Relaxed crystal structures

Ca2LuVO6 (P21/c), relaxed in r2SCAN:
{"group": "P2_1/n", "cell": {"a": 5.446, "b": 5.631, "c": 7.804, "beta": 89.57}, "sites": [["Ca", "4e", 0.9858, 0.0538, 0.251], ["Lu", "2b", 0.5, 0, 0], ["V", "2c", 0, 0.5, 0], ["O", "4e", 0.0968, 0.4668, 0.2302], ["O", "4e", 0.7216, 0.3143, 0.0481], ["O", "4e", 0.1815, 0.222, 0.9451]]}
